Relaxed point defects in AgMgGaSe3 (Cm)

Each is one defect in a periodic cell, named by the atoms that it adds and removes. Nearby atoms may have rearranged, and its site needn't be the most stable one. Unless it was free, the lattice is the bulk crystal's, which may come from another functional.

One Se vacancy (Ag8Ga8Mg8Se23, charge +2), loosely relaxed in r2SCAN:
47
Lattice="-2.6453 -8.1546 5.4204 -2.6453 8.1546 5.4204 -11.1837 0 -5.3764" pbc="T T T"
Se -11.884 -2.013 -3.863
Se -11.886 2.009 -3.864
Mg -8.371 0 -3.568
Se -8.297 -2.063 -2.169
Se -8.298 2.061 -2.166
Ga -10.691 -2.057 -1.821
Ga -10.693 2.057 -1.821
Ga -3.377 -0.004 -1.239
Se -11.238 -4.104 -0.539
Se -11.208 -0.001 -0.509
Se -11.24 4.104 -0.539
Ag -13.766 -0.003 0.011
Ag -13.796 -4.098 0.092
Ag -6.979 -2.188 0.147
Ag -13.798 4.092 0.091
Ag -6.972 2.187 0.15
Se -7.61 -0.001 1.48
Se -7.672 -4.267 1.604
Se -7.671 4.266 1.605
Mg -10.21 -4.108 1.831
Mg -10.124 -0.001 1.837
Mg -10.209 4.105 1.828
Mg -3.204 -2.062 1.934
Mg -3.207 2.059 1.933
Se -10.953 -2.042 3.115
Se -10.956 2.041 3.113
Se -3.983 -4.117 3.204
Se -4.008 -0.001 3.174
Se -3.984 4.113 3.205
Ga -6.328 -4.087 3.538
Ga -13.325 -2.083 3.491
Ga -6.378 -0.002 3.479
Ga -13.327 2.083 3.491
Ga -6.33 4.085 3.54
Se -6.891 -2.046 4.85
Se -13.818 -0.001 4.785
Se -6.893 2.042 4.848
Se -6.979 -6.112 4.954
Se -6.98 6.109 4.957
Ag -9.393 -2.545 5.08
Ag -9.396 2.542 5.08
Ag -16.363 -0.002 5.465
Se -3.371 -2.028 6.871
Se -3.373 2.022 6.871
Mg -5.86 -2.087 7.23
Mg -5.862 2.083 7.229
Se -6.616 -0.002 8.543

One Se vacancy (Ag8Ga8Mg8Se23), relaxed in r2SCAN:
47
Lattice="-2.6453 -8.1546 5.4204 -2.6453 8.1546 5.4204 -11.1837 0 -5.3764" pbc="T T T"
Se -8.244 -2.031 -2.268
Se -8.247 2.032 -2.267
Ga -10.648 -2.022 -1.886
Ga -10.653 2.025 -1.889
Se -11.158 -4.039 -0.487
Se -11.181 0.001 -0.5
Se -11.164 4.039 -0.489
Ag -13.775 -4.083 -0.036
Ag -6.854 -2.106 0.039
Ag -0.073 -0.004 -0.028
Ag -6.854 2.106 0.04
Ag -13.798 0.001 0.052
Se -7.598 -4.249 1.46
Se -0.733 -2.06 1.491
Se -7.622 0 1.5
Se -0.734 2.058 1.485
Se -7.601 4.249 1.46
Se -14.478 -2.07 1.57
Se -14.479 2.073 1.57
Mg -3.289 -1.992 1.75
Mg -3.29 1.991 1.745
Mg -10.105 -4.004 1.938
Mg -10.138 0 1.942
Mg -10.108 4.004 1.934
Se -4.038 -4.037 3.117
Se -4.042 4.037 3.111
Se -4.043 0.001 3.178
Se -10.82 -1.999 3.431
Se -10.82 1.999 3.432
Ga -6.426 -4.098 3.54
Ga -6.43 4.096 3.541
Ga -13.236 -2.057 3.584
Ga -6.43 0 3.561
Ga -13.235 2.058 3.583
Se -6.944 -6.205 4.728
Se -6.942 6.204 4.73
Se -7.068 -2.041 4.873
Se -13.868 0 4.887
Se -7.067 2.042 4.873
Ag -2.602 4.086 5.334
Ag -9.797 -1.372 6.133
Ag -9.803 1.37 6.137
Mg -5.849 -2.062 7.211
Mg -12.777 0.001 7.215
Mg -5.85 2.065 7.212
Ga -9.126 -0.004 8.385
Se -6.671 0.001 8.474

One Se vacancy (Ag8Ga8Mg8Se23, charge -2), loosely relaxed in r2SCAN:
47
Lattice="-2.6453 -8.1546 5.4204 -2.6453 8.1546 5.4204 -11.1837 0 -5.3764" pbc="T T T"
Ag -11.231 0.002 -5.263
Se -11.945 2.102 -3.797
Se -11.904 -2.012 -3.657
Mg -7.628 -0.005 -3.433
Se -8.464 -2.022 -2.142
Se -8.543 1.98 -2.136
Ga -11.073 1.935 -1.471
Ga -10.93 -1.896 -1.338
Se -11.228 -4.308 -0.482
Se -11.286 4.309 -0.496
Ag -12.362 0.036 -0.251
Ag -6.958 2.043 -0.056
Ag -6.919 -2.08 -0.038
Ag -13.818 -4.032 0.11
Ag -13.876 4.123 0.192
Se -14.391 -1.811 1.414
Se -14.422 1.853 1.421
Se -7.713 -4.112 1.523
Se -7.653 -0.019 1.5
Se -7.696 4.084 1.524
Mg -10.246 -0.073 1.582
Mg -3.222 -1.997 1.844
Mg -3.251 2.019 1.827
Mg -10.277 -4.237 1.931
Mg -10.266 4.181 1.894
Se -4.005 -4.095 3.127
Se -10.908 -2.036 3.122
Se -10.911 1.967 3.059
Se -3.992 0.01 3.224
Se -3.995 4.108 3.153
Ga -6.39 -4.105 3.48
Ga -13.309 -1.969 3.533
Ga -6.381 -0.001 3.503
Ga -13.309 1.964 3.522
Ga -6.384 4.103 3.489
Se -6.972 -6.124 4.854
Se -6.926 -2.057 4.867
Se -13.871 0 4.923
Se -6.935 2.053 4.865
Se -6.944 6.125 4.866
Ag -9.552 -2.037 5.41
Ag -9.571 2.031 5.359
Se -10.356 0.004 6.944
Mg -5.73 -2.028 7.219
Mg -5.753 2.028 7.225
Se -6.642 -0.004 8.566
Ga -9.04 0 8.91

One Se vacancy (Ag8Ga8Mg8Se23, charge -1, atomic moments summing to 0.6 μB), relaxed in r2SCAN:
47
Lattice="-2.6453 -8.1546 5.4204 -2.6453 8.1546 5.4204 -11.1837 0 -5.3764" pbc="T T T"
Se -11.895 -2.047 -3.862
Se -11.9 2.055 -3.863
Se -8.232 -1.985 -2.297
Se -8.237 1.997 -2.294
Ga -10.612 -2.022 -1.87
Ga -10.616 2.029 -1.871
Se -11.138 -4.06 -0.502
Se -11.159 0.002 -0.484
Se -11.142 4.068 -0.503
Ag -13.744 -4.124 -0.045
Ag -6.847 -2.127 0.002
Ag -0.095 0.005 -0.03
Ag -6.846 2.123 0.004
Ag -13.75 4.13 -0.05
Ag -13.782 0.003 0.052
Se -7.59 -4.242 1.488
Se -14.469 -2.092 1.522
Se -7.592 -0.002 1.472
Se -14.468 2.098 1.523
Se -7.589 4.242 1.486
Mg -3.255 -2.035 1.783
Mg -3.261 2.024 1.773
Mg -10.108 -4.027 1.935
Mg -10.106 0.004 1.944
Mg -10.109 4.036 1.93
Se -4.015 -4.08 3.117
Se -4.019 4.069 3.113
Se -4.001 -0.003 3.157
Se -10.835 -2.008 3.38
Se -10.836 2.018 3.376
Ga -13.244 -2.032 3.549
Ga -6.389 -0.005 3.529
Ga -6.403 -4.082 3.57
Ga -13.244 2.038 3.55
Ga -6.406 4.074 3.57
Se -6.913 -6.15 4.798
Se -7.037 -2.029 4.842
Se -13.952 0.003 4.816
Se -7.036 2.02 4.84
Se -6.909 6.136 4.809
Ag -10.211 -1.336 6.324
Ag -10.227 1.338 6.324
Mg -12.676 0.01 7.085
Mg -5.835 -2.049 7.177
Mg -5.835 2.039 7.177
Ga -9.097 -0.017 8.445
Se -6.598 -0.005 8.473

One Se vacancy (Ag8Ga8Mg8Se23, charge +1, atomic moments summing to 0.6 μB), relaxed in r2SCAN:
47
Lattice="-2.6453 -8.1546 5.4204 -2.6453 8.1546 5.4204 -11.1837 0 -5.3764" pbc="T T T"
Se -11.891 -1.993 -3.852
Se -11.895 1.974 -3.853
Mg -8.491 0.001 -3.591
Se -8.316 -2.046 -2.178
Se -8.32 2.049 -2.178
Ga -10.701 -2.061 -1.815
Ga -10.704 2.059 -1.816
Ga -2.995 0.003 -0.65
Se -11.243 -4.115 -0.539
Se -11.233 -0.002 -0.499
Se -11.245 4.113 -0.541
Ag -13.812 -4.164 0.067
Ag -6.947 -2.205 0.128
Ag -6.951 2.202 0.13
Ag -13.814 4.139 0.067
Se -7.596 -0.002 1.467
Se -7.685 -4.246 1.607
Se -7.684 4.248 1.606
Mg -10.207 -4.12 1.828
Mg -10.1 0.002 1.827
Mg -10.207 4.122 1.826
Mg -3.254 -2.076 1.863
Mg -3.26 2.077 1.86
Se -10.935 -2.043 3.111
Se -4.016 0.001 3.143
Se -10.936 2.046 3.11
Se -3.993 -4.108 3.19
Se -3.993 4.108 3.19
Ga -13.308 -2.087 3.477
Ga -6.381 0 3.486
Ga -13.31 2.086 3.476
Ga -6.349 -4.102 3.569
Ga -6.35 4.106 3.569
Se -6.878 -2.028 4.848
Se -13.818 -0.001 4.759
Se -6.881 2.03 4.845
Se -7.012 -6.016 4.937
Se -7.008 6.021 4.939
Ag -9.372 -2.574 5.088
Ag -9.375 2.578 5.088
Ag -2.639 -0.011 5.379
Se -3.346 -2.072 6.853
Se -3.35 2.052 6.853
Mg -5.849 -2.07 7.245
Mg -5.852 2.072 7.242
Se -6.662 0.001 8.427
Ag -5.236 -0.01 10.723
